Relaxed structures: P63/mmc MoS2(0001) on P63/mmc MoTe2(0001)

9 cells of MoS2(0001) on 7 of MoTe2(0001), with [2-1-10] along [5-4-10]; the film is strained by −1.5% and −1.5% in the plane and +1.5% along its normal. The learned potential PET-MAD placed the film on the substrate, for up to three pairs of terminations. DFT then relaxed up to 6 Å on each side of the interface, with the rest of the substrate held and the rest of the film rigid, and the same atoms of each slab alone.

The interface (64 Mo, 72 S and 56 Te atoms), relaxed in r2SCAN+rVV10:
192
Lattice="-1.7729 9.2123 0 -7.0916 -6.1415 0 0 0 64" pbc="T T F"
Te -7.097 -2.047 6.968
Te -3.551 -2.047 6.968
Te -5.324 1.024 6.968
Te -1.778 1.024 6.968
Te -7.097 4.094 6.968
Te -3.551 4.094 6.968
Te -1.778 7.165 6.968
Mo -7.099 -4.094 8.757
Mo -5.326 -1.023 8.757
Mo -1.78 -1.023 8.757
Mo -7.099 2.048 8.757
Mo -3.553 2.048 8.757
Mo -5.326 5.119 8.757
Mo -1.78 5.119 8.757
Te -7.098 -2.047 10.551
Te -3.552 -2.047 10.551
Te -5.325 1.023 10.551
Te -1.779 1.023 10.551
Te -7.098 4.094 10.551
Te -3.552 4.094 10.551
Te -1.779 7.165 10.551
Te -7.092 -4.094 14.029
Te -5.319 -1.024 14.029
Te -1.773 -1.024 14.029
Te -7.092 2.047 14.029
Te -3.546 2.047 14.029
Te -5.319 5.118 14.029
Te -1.773 5.118 14.029
Mo -7.092 -2.047 15.824
Mo -3.546 -2.047 15.824
Mo -5.319 1.024 15.824
Mo -1.773 1.024 15.824
Mo -7.092 4.094 15.824
Mo -3.546 4.094 15.824
Mo -1.773 7.165 15.824
Te -7.092 -4.094 17.62
Te -5.319 -1.024 17.62
Te -1.773 -1.024 17.62
Te -7.092 2.047 17.62
Te -3.546 2.047 17.62
Te -5.319 5.118 17.62
Te -1.773 5.118 17.62
Te -7.092 -2.047 21.149
Te -3.546 -2.047 21.149
Te -5.319 1.024 21.149
Te -1.773 1.024 21.149
Te -7.092 4.094 21.149
Te -3.546 4.094 21.149
Te -1.773 7.165 21.149
Mo -7.092 -4.094 22.944
Mo -5.319 -1.024 22.944
Mo -1.773 -1.024 22.944
Mo -7.092 2.047 22.944
Mo -3.546 2.047 22.944
Mo -5.319 5.118 22.944
Mo -1.773 5.118 22.944
Te -7.092 -2.047 24.739
Te -3.546 -2.047 24.739
Te -5.319 1.024 24.739
Te -1.773 1.024 24.739
Te -7.092 4.094 24.739
Te -3.546 4.094 24.739
Te -1.773 7.165 24.739
Te -7.078 -4.095 28.19
Te -5.305 -1.025 28.184
Te -1.754 -1.028 28.187
Te -7.075 2.047 28.189
Te -3.528 2.05 28.187
Te -5.301 5.117 28.189
Te -1.758 5.116 28.191
Mo -7.077 -2.047 29.982
Mo -3.533 -2.046 29.976
Mo -5.296 1.019 29.976
Mo -1.764 1.017 29.979
Mo -7.075 4.096 29.981
Mo -3.53 4.093 29.987
Mo -1.756 7.159 29.983
Te -7.089 -4.098 31.761
Te -5.301 -1.021 31.773
Te -1.759 -1.034 31.769
Te -7.061 2.045 31.759
Te -3.531 2.044 31.775
Te -5.304 5.132 31.77
Te -1.753 5.114 31.78
S -6.438 -4.063 35.294
S -4.082 -2.019 35.269
S -7.043 -0.99 35.271
S -1.721 0.048 35.281
S -4.686 1.054 35.27
S -7.646 2.083 35.296
S -2.309 3.106 35.271
S -5.271 4.113 35.284
S -2.91 6.179 35.272
Mo -5.856 -2.352 36.848
Mo -3.497 -0.307 36.842
Mo -6.456 0.715 36.849
Mo -4.084 2.758 36.846
Mo -1.725 4.813 36.844
Mo -4.678 5.829 36.846
Mo -1.127 1.747 36.854
Mo -7.041 3.783 36.863
Mo -2.322 7.884 36.854
S -6.447 -4.056 38.428
S -4.083 -2.013 38.415
S -7.044 -0.991 38.417
S -1.729 0.039 38.421
S -4.68 1.053 38.415
S -7.639 2.076 38.428
S -2.314 3.109 38.418
S -5.263 4.122 38.423
S -2.909 6.173 38.418
S -5.86 -2.354 41.534
S -3.496 -0.307 41.534
S -6.451 0.716 41.534
S -1.132 1.74 41.534
S -4.087 2.764 41.534
S -7.042 3.787 41.534
S -1.723 4.811 41.534
S -4.678 5.834 41.534
S -2.314 7.881 41.534
Mo -6.45 -4.062 43.103
Mo -4.086 -2.015 43.103
Mo -7.041 -0.991 43.103
Mo -1.722 0.033 43.103
Mo -4.677 1.056 43.103
Mo -7.632 2.08 43.103
Mo -2.314 3.103 43.103
Mo -5.268 4.127 43.103
Mo -2.904 6.174 43.103
S -5.86 -2.355 44.673
S -3.496 -0.308 44.673
S -6.451 0.716 44.673
S -1.132 1.739 44.673
S -4.087 2.763 44.673
S -7.042 3.786 44.673
S -1.723 4.81 44.673
S -4.678 5.834 44.673
S -2.314 7.881 44.673
S -6.456 -4.063 47.828
S -4.092 -2.016 47.828
S -7.047 -0.992 47.828
S -1.728 0.031 47.828
S -4.683 1.055 47.828
S -7.638 2.079 47.828
S -2.319 3.102 47.828
S -5.274 4.126 47.828
S -2.91 6.173 47.828
Mo -5.866 -2.357 49.397
Mo -3.502 -0.31 49.397
Mo -6.457 0.714 49.397
Mo -1.139 1.738 49.397
Mo -4.093 2.761 49.397
Mo -7.048 3.785 49.397
Mo -1.729 4.808 49.397
Mo -4.684 5.832 49.397
Mo -2.32 7.879 49.397
S -6.456 -4.062 50.966
S -4.093 -2.015 50.966
S -7.047 -0.991 50.966
S -1.729 0.032 50.966
S -4.684 1.056 50.966
S -7.638 2.08 50.966
S -2.32 3.103 50.966
S -5.274 4.127 50.966
S -2.911 6.174 50.966
S -5.867 -2.351 54.015
S -3.503 -0.304 54.015
S -6.458 0.719 54.015
S -1.139 1.743 54.015
S -4.094 2.767 54.015
S -7.049 3.79 54.015
S -1.73 4.814 54.015
S -4.685 5.837 54.015
S -2.321 7.885 54.015
Mo -6.457 -4.06 55.583
Mo -4.093 -2.013 55.583
Mo -7.048 -0.989 55.583
Mo -1.729 0.034 55.583
Mo -4.684 1.058 55.583
Mo -7.639 2.082 55.583
Mo -2.32 3.105 55.583
Mo -5.275 4.129 55.583
Mo -2.911 6.176 55.583
S -5.866 -2.353 57.151
S -3.502 -0.306 57.151
S -6.457 0.718 57.151
S -1.138 1.742 57.151
S -4.093 2.765 57.151
S -7.048 3.789 57.151
S -1.729 4.812 57.151
S -4.684 5.836 57.151
S -2.32 7.883 57.151

The strained slab of P63/mmc MoS2(0001) alone (36 Mo and 72 S atoms), relaxed in r2SCAN+rVV10:
108
Lattice="-1.7729 9.2123 0 -7.0916 -6.1415 0 0 0 35.84" pbc="T T F"
S -6.449 -4.061 7.019
S -4.085 -2.015 7.018
S -7.039 -0.99 7.019
S -1.721 0.032 7.018
S -4.675 1.056 7.019
S -7.631 2.08 7.018
S -2.311 3.104 7.017
S -5.267 4.127 7.019
S -2.903 6.175 7.018
Mo -5.858 -2.357 8.586
Mo -3.495 -0.311 8.586
Mo -6.449 0.714 8.586
Mo -1.131 1.738 8.586
Mo -4.085 2.761 8.586
Mo -7.041 3.784 8.586
Mo -1.722 4.808 8.586
Mo -4.677 5.832 8.586
Mo -2.313 7.879 8.586
S -6.448 -4.062 10.154
S -4.084 -2.014 10.155
S -7.039 -0.99 10.154
S -1.72 0.032 10.154
S -4.675 1.056 10.154
S -7.63 2.08 10.155
S -2.311 3.104 10.155
S -5.266 4.127 10.154
S -2.902 6.174 10.154
S -5.86 -2.356 13.206
S -3.496 -0.309 13.206
S -6.451 0.714 13.206
S -1.132 1.738 13.206
S -4.087 2.762 13.206
S -7.042 3.785 13.206
S -1.723 4.809 13.206
S -4.678 5.832 13.206
S -2.314 7.879 13.206
Mo -6.45 -4.064 14.775
Mo -4.087 -2.017 14.775
Mo -7.041 -0.993 14.775
Mo -1.723 0.031 14.775
Mo -4.678 1.054 14.775
Mo -7.632 2.078 14.775
Mo -2.314 3.101 14.775
Mo -5.268 4.125 14.775
Mo -2.905 6.172 14.775
S -5.86 -2.357 16.345
S -3.496 -0.31 16.345
S -6.451 0.714 16.345
S -1.132 1.737 16.345
S -4.087 2.761 16.345
S -7.042 3.784 16.345
S -1.723 4.808 16.345
S -4.678 5.832 16.345
S -2.314 7.879 16.345
S -6.456 -4.065 19.5
S -4.092 -2.018 19.5
S -7.047 -0.994 19.5
S -1.728 0.029 19.5
S -4.683 1.053 19.5
S -7.638 2.077 19.5
S -2.319 3.1 19.5
S -5.274 4.124 19.5
S -2.91 6.171 19.5
Mo -5.866 -2.359 21.069
Mo -3.502 -0.312 21.069
Mo -6.457 0.712 21.069
Mo -1.139 1.735 21.069
Mo -4.093 2.759 21.069
Mo -7.048 3.783 21.069
Mo -1.73 4.806 21.069
Mo -4.684 5.83 21.069
Mo -2.321 7.877 21.069
S -6.457 -4.064 22.638
S -4.093 -2.017 22.638
S -7.048 -0.993 22.638
S -1.729 0.03 22.638
S -4.684 1.054 22.638
S -7.638 2.078 22.638
S -2.32 3.101 22.638
S -5.275 4.125 22.638
S -2.911 6.172 22.638
S -5.867 -2.353 25.686
S -3.503 -0.306 25.686
S -6.458 0.717 25.686
S -1.139 1.741 25.686
S -4.094 2.765 25.686
S -7.049 3.788 25.686
S -1.73 4.812 25.686
S -4.685 5.835 25.686
S -2.321 7.883 25.686
Mo -6.457 -4.062 27.254
Mo -4.093 -2.015 27.254
Mo -7.048 -0.991 27.254
Mo -1.73 0.032 27.254
Mo -4.684 1.056 27.254
Mo -7.639 2.08 27.254
Mo -2.321 3.103 27.254
Mo -5.275 4.127 27.254
Mo -2.911 6.174 27.254
S -5.866 -2.355 28.823
S -3.502 -0.308 28.823
S -6.457 0.716 28.823
S -1.138 1.74 28.823
S -4.093 2.763 28.823
S -7.048 3.787 28.823
S -1.729 4.81 28.823
S -4.684 5.834 28.823
S -2.32 7.881 28.823
